Relaxed structures: P63/mmc Cd(0001) on P63mc AlN(10-10)

2 cells of Cd(0001) on 1 of AlN(10-10), with [11-20] along [1-210]; the film is strained by +4.0% and −3.7% in the plane and +0.3% along its normal. The learned potential PET-MAD placed the film on the substrate, for up to three pairs of terminations. DFT then relaxed up to 6 Å on each side of the interface, with the rest of the substrate held and the rest of the film rigid, and the same atoms of each slab alone.

The slab of P63mc AlN(10-10) alone (14 Al and 14 N atoms), relaxed in r2SCAN+rVV10:
28
Lattice="3.1016 0 0 0 4.9718 0 0 0 30.24" pbc="T T F"
N 3.1 3.088 6.668
Al 3.099 4.838 6.864
Al 1.55 2.504 7.434
N 1.548 0.605 7.497
N 1.55 3.065 9.307
Al 1.55 4.949 9.343
N 3.1 0.586 10.194
Al 3.1 2.49 10.19
N 0 3.066 11.988
Al 0 4.963 11.988
N 1.551 0.58 12.883
Al 1.551 2.478 12.883
N 1.551 3.066 14.674
Al 1.551 4.963 14.674
N 0 0.58 15.569
Al 0 2.478 15.569
N 0 3.066 17.36
Al 0 4.963 17.36
N 1.551 0.58 18.256
Al 1.551 2.478 18.256
N 1.551 3.073 20.05
Al 1.551 0.005 20.062
N 0.001 0.583 20.942
Al 0.001 2.468 20.908
N 0.001 3.096 22.743
Al 0 0.024 22.818
Al 1.551 2.356 23.384
N 1.551 0.607 23.584
